Relaxed point defects in SrZnSi (P63/mmc)

Each is one defect in a periodic cell, named by the atoms that it adds and removes. Nearby atoms may have rearranged, and its site needn't be the most stable one. Unless it was free, the lattice is the bulk crystal's, which may come from another functional.

One Sr vacancy (Si16Sr15Zn16), relaxed in r2SCAN:
47
Lattice="10.6858 -3.7017 0 -6.4115 -3.7017 9.0366 -4.2743 -22.2101 18.0732" pbc="T T T"
Zn 0 -2.402 2.239
Si 8.538 -4.942 2.329
Sr -2.134 -3.707 4.518
Sr 2.137 -3.702 4.518
Si 4.271 -9.895 6.692
Si 2.115 -6.16 6.692
Zn 2.197 -8.602 6.804
Zn 6.354 -8.604 6.798
Si -2.151 -6.159 6.812
Zn -0.002 -4.936 6.768
Sr -2.137 -11.105 9.037
Sr 2.17 -11.054 9.042
Sr 0.061 -7.4 9.042
Sr -4.307 -7.346 9.037
Si 6.398 -16.048 11.262
Zn -2.143 -13.585 11.263
Zn 2.139 -13.571 11.305
Si 0.001 -12.341 11.276
Si 4.273 -12.322 11.261
Zn -4.287 -9.87 11.263
Zn 0.002 -9.87 11.317
Si -2.138 -8.635 11.276
Sr 2.144 -18.505 13.559
Sr -4.277 -14.802 13.555
Sr 0 -14.807 13.555
Sr -6.408 -11.11 13.555
Sr -2.144 -11.109 13.551
Si 2.138 -20.978 15.834
Zn -0.002 -19.744 15.793
Zn 4.287 -19.743 15.847
Si -4.273 -17.292 15.849
Si -0.001 -17.273 15.834
Zn -2.139 -16.042 15.805
Zn 2.143 -16.029 15.847
Si -6.398 -13.565 15.848
Sr -0.061 -22.214 18.068
Sr -6.378 -18.566 18.073
Sr -2.17 -18.559 18.068
Zn 0.002 -24.677 20.341
Si 2.151 -23.454 20.298
Zn -6.354 -21.009 20.312
Zn -2.197 -21.011 20.306
Si -2.115 -23.453 20.418
Si -4.271 -19.718 20.418
Sr -8.552 -22.205 22.592
Si -8.538 -24.672 24.781
Zn 0 -27.212 24.871

One Zn vacancy (Si16Sr16Zn15), relaxed in r2SCAN:
47
Lattice="10.6858 -3.7017 0 -6.4115 -3.7017 9.0366 -4.2743 -22.2101 18.0732" pbc="T T T"
Sr 0 -0.008 0.012
Si 8.552 -4.929 2.25
Zn 0.012 -2.461 2.259
Sr -2.134 -3.677 4.505
Sr 2.13 -3.698 4.506
Si 4.3 -9.882 6.777
Zn 2.175 -8.655 6.777
Zn 6.432 -8.618 6.777
Si 2.142 -6.167 6.777
Si -2.128 -6.066 6.777
Zn 0.003 -4.894 6.777
Sr 6.483 -11.149 8.949
Sr -0.057 -7.436 8.942
Sr 2.16 -11.115 9.05
Si 6.415 -16.034 11.305
Zn -2.125 -13.566 11.296
Zn 2.137 -13.572 11.318
Si 0 -12.339 11.296
Si 4.282 -12.339 11.305
Zn -4.284 -9.877 11.305
Zn 0.001 -9.871 11.274
Si -2.138 -8.637 11.277
Sr -4.252 -14.816 13.541
Sr -2.137 -11.113 13.543
Sr 2.136 -18.424 13.643
Sr 0.072 -14.85 13.643
Sr -6.468 -11.138 13.65
Si 2.14 -20.949 15.814
Zn -0.032 -19.749 15.814
Zn 4.301 -19.734 15.814
Si -4.282 -17.294 15.814
Si -0.089 -17.326 15.814
Zn -2.159 -16.065 15.814
Si -6.317 -13.617 15.814
Sr 2.136 -18.424 17.985
Sr 0.003 -22.186 18.087
Sr -6.419 -18.504 18.086
Sr -2.146 -18.513 18.097
Zn 0 -24.677 20.31
Si -2.138 -23.444 20.332
Si 2.144 -23.444 20.324
Zn -6.421 -20.982 20.323
Zn -2.137 -20.976 20.354
Si -4.275 -19.743 20.351
Sr 2.128 -25.917 22.567
Zn -0.004 -27.148 24.851
Si -8.57 -24.675 24.851

One Si vacancy (Si15Sr16Zn16), relaxed in r2SCAN:
47
Lattice="10.6858 -3.7017 0 -6.4115 -3.7017 9.0366 -4.2743 -22.2101 18.0732" pbc="T T T"
Si 8.562 -4.96 2.259
Zn -0.003 -2.485 2.259
Sr 4.273 -7.389 4.554
Sr -2.141 -3.672 4.572
Si -2.14 -6.177 6.722
Si 4.278 -9.869 6.777
Zn 2.136 -8.633 6.769
Zn 6.408 -8.639 6.777
Si 2.137 -6.17 6.811
Zn 0.003 -4.939 6.769
Sr 2.133 -11.076 8.983
Sr 6.423 -11.114 9.001
Sr -0.039 -7.426 8.975
Sr 4.274 -7.432 9.041
Si 6.424 -16.015 11.296
Zn -2.154 -13.566 11.296
Zn 2.131 -13.379 11.296
Si -0.034 -12.325 11.296
Si 4.303 -12.34 11.296
Zn -4.258 -9.862 11.296
Zn -0.005 -9.851 11.296
Si -2.138 -8.638 11.296
Sr -6.39 -11.093 13.547
Sr -4.251 -14.825 13.609
Sr -0.025 -14.792 13.55
Si 2.141 -20.974 15.814
Zn -0.001 -19.738 15.822
Zn 4.271 -19.744 15.814
Si 0 -17.275 15.78
Zn -2.134 -16.044 15.822
Zn 2.131 -16.044 15.751
Si -6.419 -13.572 15.759
Si -4.277 -17.282 15.869
Sr 0.024 -22.228 18.02
Sr 2.136 -18.494 18.038
Sr 4.249 -22.196 18.078
Sr -2.116 -18.496 18.081
Zn 0.015 -24.693 20.332
Si -2.142 -23.481 20.332
Si 2.123 -23.42 20.332
Zn -6.591 -21.08 20.332
Zn -1.972 -21.079 20.332
Sr -2.125 -25.92 22.627
Sr -4.274 -22.239 22.587
Sr -8.587 -22.232 22.654
Zn -0.007 -27.149 24.914
Si -8.556 -24.677 24.906
